Relaxed structures: In0.75Al0.1875Ga0.0625As/AlSb on In0.875Al0.125As(001)

Each layer is strained to the substrate's lattice, and an alloy is one quasirandom cell.

A superlattice of the two layers (Al28As24GaIn19Sb24), relaxed in r2SCAN:
96
Lattice="8.5334 0 0 0 8.5334 0 0 0 36.6079" pbc="T T T"
In 0.005 0.007 0.728
Al 4.262 0.007 0.712
In 0.006 4.261 0.732
In 4.263 4.262 0.662
As 6.283 0.006 2.133
As 2.251 0.015 2.153
As 2.163 4.251 2.231
As 6.372 4.262 2.211
In 6.336 2.118 3.718
In 2.201 6.415 3.708
In 6.332 6.416 3.701
In 2.204 2.117 3.764
As 8.53 6.41 5.126
As 8.515 2.126 5.176
As 4.27 6.404 5.342
As 4.295 2.132 5.39
Ga 4.284 4.29 6.695
In 8.504 4.29 6.672
Al 4.285 8.514 6.684
In 8.504 8.513 6.67
As 2.23 8.531 8.031
As 2.235 4.269 8.066
As 6.292 8.431 8.126
As 6.286 4.367 8.159
In 2.198 2.115 9.574
In 6.338 2.116 9.572
In 2.191 6.418 9.578
Al 6.337 6.419 9.573
As 8.429 6.399 10.909
As 0 2.135 11.006
As 4.371 6.5 11.089
As 4.269 2.034 11.187
In 8.509 4.294 12.495
Al 4.286 8.51 12.549
In 8.511 8.507 12.493
In 4.286 4.292 12.554
As 2.22 8.505 13.922
As 2.115 4.287 14.021
As 6.31 8.527 13.97
As 6.415 4.27 14.071
In 2.146 2.104 15.489
In 6.389 2.104 15.544
In 2.146 6.424 15.538
In 6.389 6.426 15.555
As 0.015 2.112 17.063
As 4.252 2.127 17.088
As 0.006 6.42 17.084
As 4.262 6.404 17.11
Al 0.007 0.004 18.399
Al 4.261 0.003 18.406
Al 0.006 4.262 18.361
Al 4.262 4.261 18.395
Sb 2.125 4.264 19.95
Sb 6.409 4.262 19.938
Sb 2.132 0.001 19.969
Sb 6.403 0.004 19.956
Al 2.132 2.137 21.522
Al 6.404 2.137 21.516
Al 2.132 6.395 21.519
Al 6.404 6.395 21.508
Sb 0 2.134 23.088
Sb 4.27 2.135 23.083
Sb 4.271 6.398 23.079
Sb 8.532 6.399 23.084
Al 4.269 4.267 24.648
Al 4.269 8.532 24.648
Al 0 4.267 24.651
Al 0 8.532 24.651
Sb 2.134 0 26.217
Sb 6.403 0 26.219
Sb 2.135 4.267 26.213
Sb 6.401 4.267 26.215
Al 2.133 2.137 27.782
Al 6.404 2.137 27.783
Al 2.133 6.397 27.782
Al 6.404 6.397 27.783
Sb 4.268 2.136 29.344
Sb 4.268 6.397 29.342
Sb 0.001 2.146 29.355
Sb 0.002 6.388 29.353
Al 0.001 -0.001 30.9
Al 4.269 -0.001 30.902
Al 0.001 4.268 30.946
Al 4.269 4.268 30.912
Sb 2.152 4.269 32.499
Sb 6.384 4.27 32.503
Sb 2.133 8.532 32.46
Sb 6.403 8.531 32.463
Al 2.151 2.116 34.045
Al 6.384 2.116 34.048
Al 2.151 6.418 34.051
Al 6.385 6.418 34.058
Sb 4.266 2.034 35.624
Sb 0.003 2.135 35.564
Sb 0.005 6.4 35.576
Sb 4.264 6.501 35.636
